Relaxed crystal structures

KY2AsTe2 (P-3m1), relaxed in r2SCAN+rVV10:
{"group": "P-3m1", "cell": {"a": 4.297, "c": 11.597}, "sites": [["As", "1a", 0, 0, 0], ["Y", "2d", "1/3", "2/3", 0.1404], ["Te", "2d", "2/3", "1/3", 0.2944], ["K", "1b", 0, 0, 0.5]]}

CsY2AsTe2 (P-3m1), relaxed in r2SCAN+rVV10:
{"group": "P-3m1", "cell": {"a": 4.315, "c": 12.352}, "sites": [["As", "1a", 0, 0, 0], ["Y", "2d", "1/3", "2/3", 0.1313], ["Te", "2d", "2/3", "1/3", 0.2752], ["Cs", "1b", 0, 0, 0.5]]}

KY2PTe2 (P-3m1), relaxed in r2SCAN+rVV10:
{"group": "P-3m1", "cell": {"a": 4.247, "c": 11.569}, "sites": [["P", "1a", 0, 0, 0], ["Y", "2d", "1/3", "2/3", 0.136], ["Te", "2d", "2/3", "1/3", 0.2926], ["K", "1b", 0, 0, 0.5]]}

RbTb2AsTe2 (P-3m1), relaxed in r2SCAN+rVV10:
{"group": "P-3m1", "cell": {"a": 4.314, "c": 11.946}, "sites": [["As", "1a", 0, 0, 0], ["Tb", "2d", "1/3", "2/3", 0.1362], ["Te", "2d", "2/3", "1/3", 0.2856], ["Rb", "1b", 0, 0, 0.5]]}

RbNd2PTe2 (P-3m1), relaxed in r2SCAN+rVV10:
{"group": "P-3m1", "cell": {"a": 4.392, "c": 12.046}, "sites": [["P", "1a", 0, 0, 0], ["Nd", "2d", "1/3", "2/3", 0.136], ["Te", "2d", "2/3", "1/3", 0.2903], ["Rb", "1b", 0, 0, 0.5]]}

RbY2AsTe2 (P63/mmc), relaxed in r2SCAN+rVV10:
{"group": "P6_3/mmc", "cell": {"a": 4.307, "c": 23.894}, "sites": [["As", "2a", 0, 0, 0], ["Y", "4f", "1/3", "2/3", 0.068], ["Te", "4f", "2/3", "1/3", 0.1426], ["Rb", "2b", 0, 0, 0.25]]}

RbY2AsTe2 (P-3m1), relaxed in r2SCAN+rVV10:
{"group": "P-3m1", "cell": {"a": 4.309, "c": 11.939}, "sites": [["As", "1a", 0, 0, 0], ["Y", "2d", "1/3", "2/3", 0.1361], ["Te", "2d", "2/3", "1/3", 0.2852], ["Rb", "1b", 0, 0, 0.5]]}

RbY2AsTe2 (P-3m1), relaxed in r2SCAN+rVV10:
{"group": "P-3m1", "cell": {"a": 4.313, "c": 23.849}, "sites": [["Y", "1a", 0, 0, 0], ["As", "2d", "1/3", "2/3", 0.068], ["Y", "2d", "2/3", "1/3", 0.1359], ["Te", "2c", 0, 0, 0.2105], ["Rb", "2d", "1/3", "2/3", 0.318], ["Te", "2d", "2/3", "1/3", 0.4254], ["Y", "1b", 0, 0, 0.5]]}
